Relaxed structures from a DFT study of these cases:
- tetrakis(ethylmethylamido)hafnium adsorbed on a full inhibitor layer of acetic acid (bound by AcOH + NH2* → C2H3O2* + NH3; 4.3 per nm²) on amorphous Si3N4 with 4.3 NH2 and 4.3 NH per nm²
- the reaction N-H* + Hf(NEtMe)4 → N-Hf(NEtMe)3* + HNEtMe (Hf(NEtMe)4 = tetrakis(ethylmethylamido)hafnium) at a full inhibitor layer of acetic acid (bound by AcOH + NH2* → C2H3O2* + NH3; 4.3 per nm²) on amorphous Si3N4 with 4.3 NH2 and 4.3 NH per nm²
- the reaction [C2H3O2]* + Hf(NEtMe)4 → NEtMe* + [C2H3O2]Hf(NEtMe)3 (Hf(NEtMe)4 = tetrakis(ethylmethylamido)hafnium) at a full inhibitor layer of acetic acid (bound by AcOH + NH2* → C2H3O2* + NH3; 4.3 per nm²) on amorphous Si3N4 with 4.3 NH2 and 4.3 NH per nm²
- tetrakis(ethylmethylamido)hafnium adsorbed on a full inhibitor layer of acetic acid (bound by AcOH + NH2* → C2H3O2* + NH3; 4.3 per nm²), less one molecule per cell, on amorphous Si3N4 with 4.3 NH2 and 4.3 NH per nm²
- the reaction N-H* + Hf(NEtMe)4 → N-Hf(NEtMe)3* + HNEtMe (Hf(NEtMe)4 = tetrakis(ethylmethylamido)hafnium) at a full inhibitor layer of acetic acid (bound by AcOH + NH2* → C2H3O2* + NH3; 4.3 per nm²), less one molecule per cell, on amorphous Si3N4 with 4.3 NH2 and 4.3 NH per nm²
- the reaction [C2H3O2]* + Hf(NEtMe)4 → NEtMe* + [C2H3O2]Hf(NEtMe)3 (Hf(NEtMe)4 = tetrakis(ethylmethylamido)hafnium) at a full inhibitor layer of acetic acid (bound by AcOH + NH2* → C2H3O2* + NH3; 4.3 per nm²), less one molecule per cell, on amorphous Si3N4 with 4.3 NH2 and 4.3 NH per nm²

They can include metastable forms and reference structures, such as a clean host or a free molecule. Learned potentials proposed many of the starting structures, and made any amorphous part.

A slab (C22H65HfN45O10Si31), relaxed in r2SCAN+rVV10 with the first 39 atoms held:
174
Lattice="10.7284 0 0 0.5929 10.8538 0 0 0 30" pbc="T T F"
H 2.188 4.547 6
H 5.754 2.33 6.18
H 10.494 4.261 6.169
H 3.997 7.335 6.398
H 6.981 8.052 6.418
H 3.483 2.948 6.589
H 6.258 10.457 6.727
H 5.228 4.859 6.786
Si 1.007 4.577 6.898
H 1.956 8.568 7.009
H 10.335 1.802 7.178
N 3.734 6.919 7.282
Si 5.192 1.868 7.478
N 3.711 2.662 7.536
N 8.811 6.255 7.483
H 2.967 10.382 7.474
N 5.474 0.144 7.553
H 8.732 0.884 7.606
H 11.187 8.916 7.608
N 0.959 6.191 7.706
Si 7.428 7.49 7.714
N 8.138 0.096 7.828
Si 4.791 5.75 7.882
Si 2.231 7.385 7.867
N 10.335 8.554 8.019
N 1.193 3.546 8.275
Si 10.277 6.88 8.401
N 3.258 10.443 8.433
Si 10.619 2.415 8.501
N 6.178 6.616 8.522
Si 6.697 0.455 8.707
N 6.376 2.136 8.839
Si 2.889 3.427 8.774
Si 9.291 9.658 8.783
Si 8.696 4.95 8.914
N 7.897 8.588 8.904
N 9.094 3.269 8.985
N 3.942 4.813 9.137
N 2.371 7.853 9.543
Si 2.261 0.794 9.617
N 0.539 1.142 9.57
Si 3.482 9.26 9.635
Si 7.49 3.038 9.835
N 9.795 5.962 9.792
N 7.271 4.745 9.883
N 3.08 2.264 9.99
N 4.978 8.631 10.011
Si 6.634 8.922 10.032
Si 6.42 6.202 10.213
N 7.11 10.531 10.341
N 9.648 10.507 10.31
Si 3.934 5.089 10.831
N 3.411 10.558 10.812
Si 10.519 0.26 10.898
Si 1.97 7.064 11.102
N 7.04 7.593 11.087
N 5.012 6.289 11.24
N 2.3 5.332 11.276
N 7.768 2.496 11.471
Si 10.029 5.745 11.456
Si 8.43 10.296 11.508
Si 3.667 2.454 11.604
N 4.66 3.796 11.638
Si 4.71 7.944 11.634
N 0.961 9.687 11.632
N 0.388 7.043 11.748
N 10.508 4.102 11.818
N 3.039 7.995 12.136
N 4.748 1.259 12.155
N 10.464 1.361 12.274
Si 9.415 2.756 12.266
Si 1.438 4.228 12.326
Si 4.376 10.713 12.263
Si 10.655 8.554 12.435
N 8.982 8.833 12.357
Si 6.443 1.713 12.502
N 8.719 6.008 12.527
Si 7.943 7.495 12.506
N 2.215 2.695 12.551
H 4.904 4.101 12.578
N 5.244 9.283 12.607
Si 2.15 9.359 12.846
N 7.321 0.312 12.854
Si 1.275 1.389 13.193
H 8.593 5.39 13.321
N 2.933 10.842 13.317
H 5.823 9.257 13.432
H 7.64 0.108 13.792
O 6.255 2.705 13.842
O 9.057 3.189 13.83
O 1.318 4.911 13.876
O 7.015 7.655 13.883
N 0.888 8.767 13.882
O 3.525 5.208 14.169
C 2.391 5.271 14.594
H 1.001 8.042 14.576
O 0.758 1.718 14.721
C 6.672 6.82 14.889
O 5.376 0.998 15.018
C 5.671 2.169 14.952
H 4.671 7.464 15.045
C 8.955 2.644 15.059
O 7.226 5.767 15.084
H 9.57 9.725 15.218
O 8.538 1.534 15.272
H 4.99 4.064 15.625
C 5.55 7.39 15.691
H 7.925 9.42 15.816
C 1.451 1.638 15.891
H 10.403 3.94 15.908
H 9.403 7.343 15.881
C 5.472 3.174 16.031
C 2.039 5.739 15.973
H 1.018 6.116 16.028
H 5.808 8.4 16.019
C 9.382 3.612 16.113
H 8.742 4.493 16.055
C 8.981 9.453 16.094
O 2.278 2.457 16.195
H 1.778 10.417 16.162
H 2.753 6.489 16.31
H 6.449 3.487 16.405
H 5.332 6.76 16.549
H 2.118 4.871 16.634
C 0.996 0.484 16.721
C 9.462 8.132 16.656
H 10.641 0.544 16.848
H 4.877 2.741 16.83
H 9.098 10.252 16.826
H 10.536 8.223 16.905
H 4.776 10.694 16.928
H 9.313 3.154 17.098
H 6.406 0.798 17.419
H 1.508 0.469 17.678
H 4.323 9.168 17.716
H 9.345 5.688 17.845
N 8.732 7.726 17.835
C 4.813 10.133 17.872
H 6.735 5.304 18.083
H 4.979 5.157 18.209
N 6.178 9.936 18.315
C 6.349 0.323 18.408
C 9.341 6.579 18.487
H 4.207 10.683 18.607
H 7.386 0.069 18.678
C 5.89 5.434 18.764
H 10.38 6.783 18.789
Hf 7.181 8.313 19.011
H 4.834 1.688 19.182
N 5.827 6.803 19.229
H 3.731 6.935 19.262
C 5.827 1.315 19.443
H 8.795 6.308 19.405
H 6.494 2.178 19.51
H 6 4.705 19.577
C 4.592 7.12 19.93
H 9.924 9.225 20.033
H 4.577 8.2 20.137
H 5.771 0.842 20.427
N 8.014 8.852 20.805
C 9.398 9.232 20.992
H 4.288 5.287 21.06
C 4.38 6.36 21.235
H 9.483 10.247 21.412
H 3.465 6.694 21.729
H 9.945 8.557 21.665
H 6.165 8.834 21.756
H 5.218 6.523 21.915
C 7.225 8.943 22.019
H 7.324 9.949 22.46
H 7.494 6.894 22.658
C 7.574 7.899 23.078
H 8.591 8.03 23.449
H 6.898 7.973 23.933

A slab (C22H65HfN45O10Si31), relaxed in r2SCAN+rVV10 with the first 39 atoms held:
174
Lattice="10.7284 0 0 0.5929 10.8538 0 0 0 30" pbc="T T F"
H 2.188 4.547 6
H 5.754 2.33 6.18
H 10.494 4.261 6.169
H 3.997 7.335 6.398
H 6.981 8.052 6.418
H 3.483 2.948 6.589
H 6.258 10.457 6.727
H 5.228 4.859 6.786
Si 1.007 4.577 6.898
H 1.956 8.568 7.009
H 10.335 1.802 7.178
N 3.734 6.919 7.282
Si 5.192 1.868 7.478
N 3.711 2.662 7.536
N 8.811 6.255 7.483
H 2.967 10.382 7.474
N 5.474 0.144 7.553
H 8.732 0.884 7.606
H 11.187 8.916 7.608
N 0.959 6.191 7.706
Si 7.428 7.49 7.714
N 8.138 0.096 7.828
Si 4.791 5.75 7.882
Si 2.231 7.385 7.867
N 10.335 8.554 8.019
N 1.193 3.546 8.275
Si 10.277 6.88 8.401
N 3.258 10.443 8.433
Si 10.619 2.415 8.501
N 6.178 6.616 8.522
Si 6.697 0.455 8.707
N 6.376 2.136 8.839
Si 2.889 3.427 8.774
Si 9.291 9.658 8.783
Si 8.696 4.95 8.914
N 7.897 8.588 8.904
N 9.094 3.269 8.985
N 3.942 4.813 9.137
N 2.371 7.853 9.543
Si 2.259 0.792 9.617
N 0.537 1.146 9.576
Si 3.481 9.259 9.635
Si 7.491 3.038 9.84
N 9.798 5.96 9.79
N 7.271 4.746 9.884
N 3.08 2.263 9.985
N 4.975 8.627 10.004
Si 6.626 8.924 10.022
Si 6.417 6.203 10.215
N 7.103 10.529 10.34
N 9.644 10.517 10.311
Si 3.935 5.087 10.831
N 3.411 10.556 10.809
Si 10.518 0.261 10.903
Si 1.976 7.067 11.103
N 7.019 7.606 11.096
N 5.011 6.287 11.242
N 2.305 5.334 11.279
N 7.769 2.5 11.48
Si 10.035 5.745 11.454
Si 8.423 10.294 11.504
Si 3.665 2.454 11.596
N 4.663 3.794 11.64
Si 4.724 7.946 11.638
N 0.961 9.683 11.619
N 0.391 7.045 11.745
N 10.51 4.103 11.826
N 4.745 1.256 12.134
N 3.044 8.001 12.135
N 10.463 1.356 12.291
Si 9.419 2.759 12.275
Si 1.443 4.231 12.333
N 8.982 8.832 12.345
Si 4.367 10.713 12.263
Si 10.655 8.556 12.428
Si 6.43 1.705 12.493
N 2.216 2.695 12.542
N 8.718 6.009 12.511
Si 7.945 7.496 12.502
H 4.884 4.102 12.585
N 5.216 9.281 12.639
Si 2.145 9.362 12.843
N 7.273 0.279 12.859
Si 1.278 1.396 13.203
H 8.577 5.393 13.305
H 5.966 9.337 13.309
N 2.922 10.848 13.303
H 7.78 0.236 13.739
O 9.055 3.168 13.845
O 6.265 2.668 13.865
O 1.328 4.951 13.861
O 7.019 7.647 13.884
N 0.876 8.785 13.876
O 3.538 5.033 14.254
C 2.399 5.271 14.599
H 0.972 8.083 14.595
O 0.849 1.84 14.732
C 6.653 6.735 14.81
C 5.605 2.174 14.946
O 7.203 5.663 14.911
O 5.138 1.058 14.967
C 8.95 2.525 15.027
O 8.679 1.352 15.129
H 4.883 7.879 15.157
H 9.36 9.398 15.494
C 5.556 7.213 15.696
H 3.075 0.426 15.85
H 5.851 4.123 15.821
H 6.898 9.679 15.758
C 1.572 1.889 15.885
C 2.049 5.965 15.882
H 2.559 6.93 15.915
H 0.975 6.096 15.996
C 5.543 3.12 16.1
H 10.215 3.817 16.115
H 8.521 4.303 16.082
H 5.02 6.356 16.095
H 2.054 10.615 16.104
C 9.189 3.447 16.17
H 8.661 7.982 16.309
C 2.122 0.587 16.361
C 8.855 9.056 16.399
O 1.709 2.939 16.46
H 4.531 3.11 16.506
H 6.007 7.773 16.527
H 7.205 0.06 16.598
C 7.571 9.839 16.615
H 2.422 5.361 16.71
H 6.214 2.735 16.875
H 9.034 2.924 17.111
H 4.939 9.759 17.074
H 9.555 9.196 17.231
H 2.3 0.643 17.432
H 7.479 5.641 17.452
H 9.839 6.04 17.527
H 5.029 0.348 17.81
N 6.886 9.496 17.857
C 5.572 10.106 17.905
H 11.189 10.684 17.996
H 10.601 1.529 18.487
C 7.4 5.894 18.518
C 9.799 6.256 18.609
H 8.331 0.601 18.73
H 6.432 6.399 18.65
C 10.472 0.505 18.844
H 10.529 7.052 18.792
H 5.063 9.862 18.84
N 8.484 6.757 18.953
H 0.476 4.665 19.051
H 7.335 4.956 19.087
H 9.52 4.183 19.212
C 10.219 5.005 19.376
C 9.092 0.318 19.466
Hf 7.826 8.618 19.454
H 0.542 0.306 19.561
N 9.404 9.817 19.901
H 5.921 0.317 20.263
H 8.983 1.014 20.316
H 10.254 5.209 20.449
H 0.551 9.233 20.737
H 6.356 6.399 20.997
N 6.464 8.503 20.984
C 10.224 9.369 21.01
C 5.964 0.108 21.337
H 4.813 7.211 21.316
H 9.872 8.396 21.377
C 5.9 7.263 21.483
H 4.812 9.703 21.469
H 7.013 0.11 21.638
C 5.893 9.639 21.685
H 5.459 0.929 21.848
H 10.187 10.069 21.86
H 6.064 7.154 22.565
H 5.968 9.481 22.773

A slab (C22H65HfN45O10Si31), relaxed in r2SCAN+rVV10 with the first 39 atoms held:
174
Lattice="10.7284 0 0 0.5929 10.8538 0 0 0 30" pbc="T T F"
H 2.188 4.547 6
H 5.754 2.33 6.18
H 10.494 4.261 6.169
H 3.997 7.335 6.398
H 6.981 8.052 6.418
H 3.483 2.948 6.589
H 6.258 10.457 6.727
H 5.228 4.859 6.786
Si 1.007 4.577 6.898
H 1.956 8.568 7.009
H 10.335 1.802 7.178
N 3.734 6.919 7.282
Si 5.192 1.868 7.478
N 3.711 2.662 7.536
N 8.811 6.255 7.483
H 2.967 10.382 7.474
N 5.474 0.144 7.553
H 8.732 0.884 7.606
H 11.187 8.916 7.608
N 0.959 6.191 7.706
Si 7.428 7.49 7.714
N 8.138 0.096 7.828
Si 4.791 5.75 7.882
Si 2.231 7.385 7.867
N 10.335 8.554 8.019
N 1.193 3.546 8.275
Si 10.277 6.88 8.401
N 3.258 10.443 8.433
Si 10.619 2.415 8.501
N 6.178 6.616 8.522
Si 6.697 0.455 8.707
N 6.376 2.136 8.839
Si 2.889 3.427 8.774
Si 9.291 9.658 8.783
Si 8.696 4.95 8.914
N 7.897 8.588 8.904
N 9.094 3.269 8.985
N 3.942 4.813 9.137
N 2.371 7.853 9.543
Si 2.262 0.794 9.617
N 0.539 1.142 9.57
Si 3.483 9.26 9.636
Si 7.49 3.038 9.836
N 9.794 5.964 9.791
N 7.271 4.745 9.883
N 3.08 2.264 9.99
N 4.978 8.631 10.008
Si 6.632 8.924 10.029
Si 6.419 6.202 10.214
N 7.109 10.531 10.341
N 9.648 10.509 10.309
Si 3.933 5.088 10.831
N 3.413 10.558 10.812
Si 10.519 0.261 10.897
Si 1.973 7.065 11.103
N 7.032 7.597 11.092
N 5.011 6.288 11.24
N 2.3 5.333 11.276
N 7.768 2.497 11.471
Si 10.031 5.746 11.454
Si 8.43 10.297 11.507
Si 3.667 2.454 11.605
N 4.66 3.795 11.637
Si 4.716 7.944 11.636
N 0.963 9.687 11.628
N 0.389 7.044 11.748
N 10.508 4.103 11.814
N 3.042 7.997 12.135
N 4.747 1.26 12.156
N 10.463 1.361 12.273
Si 9.414 2.758 12.265
Si 1.437 4.228 12.324
Si 4.375 10.713 12.265
Si 10.657 8.556 12.432
N 8.983 8.833 12.351
Si 6.441 1.713 12.501
N 8.717 6.007 12.521
Si 7.945 7.496 12.506
N 2.214 2.696 12.55
H 4.912 4.099 12.575
N 5.238 9.283 12.615
Si 2.15 9.36 12.846
N 7.315 0.308 12.854
Si 1.274 1.39 13.193
H 8.606 5.398 13.325
N 2.931 10.845 13.316
H 5.859 9.27 13.409
H 7.654 0.121 13.789
O 6.256 2.708 13.838
O 9.064 3.196 13.83
O 1.314 4.911 13.875
O 7.021 7.656 13.884
N 0.886 8.772 13.879
O 3.519 5.221 14.166
C 2.384 5.28 14.59
H 0.993 8.058 14.586
O 0.749 1.706 14.722
C 6.688 6.819 14.893
O 5.38 1.005 15.023
C 5.673 2.176 14.952
H 4.672 7.397 15.044
C 8.954 2.648 15.057
O 7.256 5.774 15.088
H 9.557 9.743 15.195
O 8.53 1.54 15.264
H 4.91 4.036 15.616
C 5.555 7.37 15.69
H 7.919 9.427 15.807
C 1.45 1.672 15.889
H 10.404 3.936 15.915
H 9.425 7.366 15.875
C 5.467 3.189 16.022
C 2.032 5.752 15.969
H 1.002 6.101 16.032
H 5.779 8.395 15.996
O 2.31 2.475 16.14
C 9.382 3.609 16.118
H 8.745 4.493 16.064
C 8.977 9.472 16.077
H 6.435 3.576 16.343
H 2.728 6.527 16.288
H 1.794 10.477 16.3
H 2.146 4.896 16.639
H 5.361 6.749 16.559
C 9.475 8.16 16.645
C 0.968 0.578 16.781
H 9.091 10.277 16.802
H 10.608 0.626 16.854
H 4.93 2.742 16.853
H 10.548 8.266 16.892
H 4.761 10.654 16.923
H 9.31 3.144 17.099
H 6.379 0.799 17.4
H 1.44 0.637 17.758
H 9.408 5.724 17.845
N 8.756 7.751 17.829
H 4.324 9.143 17.751
C 4.811 10.114 17.879
H 6.794 5.315 18.087
H 5.042 5.136 18.237
N 6.182 9.931 18.311
C 6.344 0.325 18.39
C 9.39 6.618 18.483
H 7.387 0.083 18.64
H 4.212 10.678 18.608
C 5.956 5.427 18.78
H 10.427 6.845 18.777
Hf 7.203 8.322 19.012
H 4.819 1.657 19.201
N 5.875 6.793 19.252
H 3.777 6.88 19.316
C 5.829 1.313 19.432
H 8.855 6.34 19.405
H 6.475 2.194 19.471
H 6.091 4.697 19.589
C 4.644 7.082 19.971
H 9.895 9.384 19.963
H 4.608 8.161 20.182
H 5.817 0.849 20.421
N 8.035 8.899 20.795
C 9.391 9.387 20.933
H 4.406 5.238 21.099
C 4.467 6.313 21.277
H 9.409 10.421 21.314
H 10.003 8.78 21.615
H 3.547 6.617 21.78
H 6.214 8.797 21.797
H 5.307 6.499 21.949
C 7.275 8.96 22.029
H 7.336 9.975 22.459
H 7.645 6.931 22.679
C 7.704 7.944 23.085
H 8.729 8.117 23.412
H 7.061 8.002 23.965

A slab (C10H33N41O10Si31), relaxed in r2SCAN+rVV10 with the first 39 atoms held:
125
Lattice="10.7284 0 0 0.5929 10.8538 0 0 0 25" pbc="T T F"
H 2.188 4.547 6
H 5.754 2.33 6.18
H 10.494 4.261 6.169
H 3.997 7.335 6.398
H 6.981 8.052 6.418
H 3.483 2.948 6.589
H 6.258 10.457 6.727
H 5.228 4.859 6.786
Si 1.007 4.577 6.898
H 1.956 8.568 7.009
H 10.335 1.802 7.179
N 3.734 6.919 7.282
Si 5.192 1.868 7.478
N 3.711 2.662 7.536
N 8.811 6.255 7.483
H 2.967 10.382 7.474
N 5.474 0.144 7.553
H 8.732 0.884 7.606
H 11.187 8.916 7.608
N 0.959 6.191 7.706
Si 7.428 7.49 7.714
N 8.138 0.096 7.828
Si 4.791 5.75 7.882
Si 2.231 7.385 7.867
N 10.335 8.554 8.019
N 1.193 3.546 8.275
Si 10.277 6.88 8.401
N 3.258 10.443 8.433
Si 10.619 2.415 8.501
N 6.178 6.616 8.522
Si 6.697 0.455 8.707
N 6.376 2.136 8.839
Si 2.889 3.427 8.774
Si 9.291 9.658 8.783
Si 8.696 4.95 8.914
N 7.897 8.588 8.904
N 9.094 3.269 8.985
N 3.942 4.813 9.137
N 2.371 7.853 9.543
Si 2.261 0.793 9.617
N 0.537 1.142 9.573
Si 3.485 9.26 9.635
Si 7.493 3.037 9.836
N 9.796 5.962 9.789
N 7.269 4.743 9.878
N 3.081 2.263 9.989
N 4.978 8.63 10.017
Si 6.634 8.918 10.034
Si 6.419 6.199 10.213
N 7.105 10.529 10.345
N 9.642 10.506 10.316
Si 3.932 5.092 10.829
N 3.417 10.559 10.81
Si 10.515 0.26 10.901
Si 1.967 7.068 11.103
N 7.049 7.586 11.082
N 5.011 6.291 11.238
N 2.299 5.336 11.273
N 7.775 2.501 11.473
Si 10.03 5.747 11.45
Si 8.422 10.296 11.516
Si 3.669 2.456 11.603
N 4.659 3.799 11.633
Si 4.704 7.941 11.64
N 0.961 9.686 11.626
N 11.112 7.048 11.75
N 10.509 4.104 11.817
N 3.034 7.996 12.14
N 4.75 1.265 12.162
N 10.466 1.36 12.282
Si 9.418 2.762 12.274
Si 1.439 4.23 12.322
Si 4.382 10.712 12.258
Si 10.65 8.56 12.439
N 8.974 8.833 12.37
Si 6.444 1.719 12.5
N 2.217 2.699 12.546
N 8.705 5.99 12.509
Si 7.941 7.487 12.503
H 4.915 4.104 12.569
N 5.253 9.283 12.602
Si 2.146 9.363 12.847
N 7.302 0.307 12.864
Si 1.281 1.391 13.191
N 2.939 10.843 13.31
H 8.747 5.47 13.38
H 5.779 9.233 13.461
H 7.735 0.199 13.774
O 6.285 2.735 13.826
O 9.081 3.173 13.851
O 1.306 4.932 13.86
O 6.949 7.561 13.855
N 0.878 8.788 13.881
O 3.504 5.25 14.184
C 2.358 5.34 14.576
H 0.975 8.095 14.608
O 0.817 1.738 14.732
C 5.71 2.265 14.972
O 5.35 1.121 15.096
C 9.006 2.567 15.059
C 7.071 6.963 15.057
O 8.609 1.441 15.219
O 8.055 6.344 15.387
H 5.015 6.642 15.387
H 4.782 4.013 15.679
C 1.61 1.782 15.841
H 10.447 3.847 15.936
C 1.978 5.912 15.908
C 5.844 7.153 15.887
H 5.594 8.215 15.945
C 5.578 3.337 16.001
H 0.924 6.182 15.951
O 2.288 2.744 16.092
H 6.497 3.919 16.067
H 2.612 6.768 16.138
H 2.481 10.574 16.108
C 9.441 3.485 16.154
H 8.797 4.365 16.178
C 1.476 0.557 16.679
H 2.168 5.139 16.656
H 0.419 0.339 16.841
H 5.993 6.742 16.881
H 5.315 2.899 16.959
H 9.414 2.965 17.108
H 2.01 0.673 17.618

A slab (C10H33N41O10Si31), relaxed in r2SCAN+rVV10 with the first 39 atoms held:
125
Lattice="10.7284 0 0 0.5929 10.8538 0 0 0 25" pbc="T T F"
H 2.188 4.547 6
H 5.754 2.33 6.18
H 10.494 4.261 6.169
H 3.997 7.335 6.398
H 6.981 8.052 6.418
H 3.483 2.948 6.589
H 6.258 10.457 6.727
H 5.228 4.859 6.786
Si 1.007 4.577 6.898
H 1.956 8.568 7.009
H 10.335 1.802 7.179
N 3.734 6.919 7.282
Si 5.192 1.868 7.478
N 3.711 2.662 7.536
N 8.811 6.255 7.483
H 2.967 10.382 7.474
N 5.474 0.144 7.553
H 8.732 0.884 7.606
H 11.187 8.916 7.608
N 0.959 6.191 7.706
Si 7.428 7.49 7.714
N 8.138 0.096 7.828
Si 4.791 5.75 7.882
Si 2.231 7.385 7.867
N 10.335 8.554 8.019
N 1.193 3.546 8.275
Si 10.277 6.88 8.401
N 3.258 10.443 8.433
Si 10.619 2.415 8.501
N 6.178 6.616 8.522
Si 6.697 0.455 8.707
N 6.376 2.136 8.839
Si 2.889 3.427 8.774
Si 9.291 9.658 8.783
Si 8.696 4.95 8.914
N 7.897 8.588 8.904
N 9.094 3.269 8.985
N 3.942 4.813 9.137
N 2.371 7.853 9.543
Si 2.26 0.793 9.617
N 0.536 1.144 9.576
Si 3.485 9.259 9.634
Si 7.494 3.037 9.838
N 9.796 5.962 9.79
N 7.269 4.743 9.879
N 3.079 2.263 9.988
N 4.978 8.627 10.014
Si 6.633 8.918 10.032
Si 6.419 6.199 10.213
N 7.102 10.529 10.343
N 9.641 10.511 10.316
Si 3.932 5.091 10.829
N 3.416 10.557 10.808
Si 10.515 0.262 10.904
Si 1.968 7.067 11.103
N 7.045 7.587 11.084
N 5.011 6.289 11.239
N 2.299 5.335 11.272
N 7.775 2.504 11.477
Si 10.031 5.747 11.451
Si 8.419 10.296 11.515
Si 3.667 2.456 11.601
N 4.659 3.798 11.635
Si 4.707 7.94 11.639
N 0.963 9.685 11.621
N 0.385 7.048 11.748
N 10.509 4.104 11.82
N 3.036 7.995 12.139
N 4.749 1.264 12.157
N 10.467 1.359 12.291
Si 9.42 2.763 12.28
Si 1.44 4.231 12.324
Si 4.382 10.711 12.255
Si 10.651 8.561 12.434
N 8.976 8.834 12.363
Si 6.441 1.718 12.497
N 2.219 2.699 12.547
N 8.707 5.992 12.512
Si 7.943 7.488 12.502
H 4.895 4.105 12.576
N 5.249 9.282 12.604
Si 2.146 9.362 12.845
N 7.29 0.3 12.865
Si 1.284 1.391 13.197
N 2.939 10.842 13.304
H 8.743 5.475 13.384
H 5.819 9.249 13.435
H 7.764 0.23 13.76
O 6.285 2.726 13.832
O 9.084 3.172 13.859
O 1.31 4.949 13.855
O 6.96 7.576 13.858
N 0.876 8.791 13.878
O 3.512 5.201 14.191
C 2.366 5.345 14.568
H 0.97 8.097 14.603
O 0.862 1.775 14.743
C 5.687 2.272 14.97
C 7.034 6.934 15.042
O 5.284 1.14 15.089
C 9 2.535 15.052
O 8.632 1.394 15.175
O 7.977 6.25 15.361
H 4.97 6.672 15.359
H 4.745 3.994 15.716
C 1.676 1.834 15.838
C 2.003 5.991 15.872
C 5.809 7.162 15.864
H 5.589 8.23 15.921
H 2.827 0.096 16.006
C 5.574 3.342 16.004
H 10.418 3.766 16.021
H 6.476 3.953 16.033
H 0.93 6.146 15.966
H 2.541 6.935 15.968
O 2.099 2.89 16.229
C 9.391 3.432 16.179
H 8.768 4.326 16.178
H 1.701 10.681 16.324
C 1.937 0.514 16.486
H 2.336 5.331 16.673
H 5.937 6.743 16.859
H 5.361 2.897 16.972
H 9.305 2.899 17.123
H 2.146 0.659 17.543
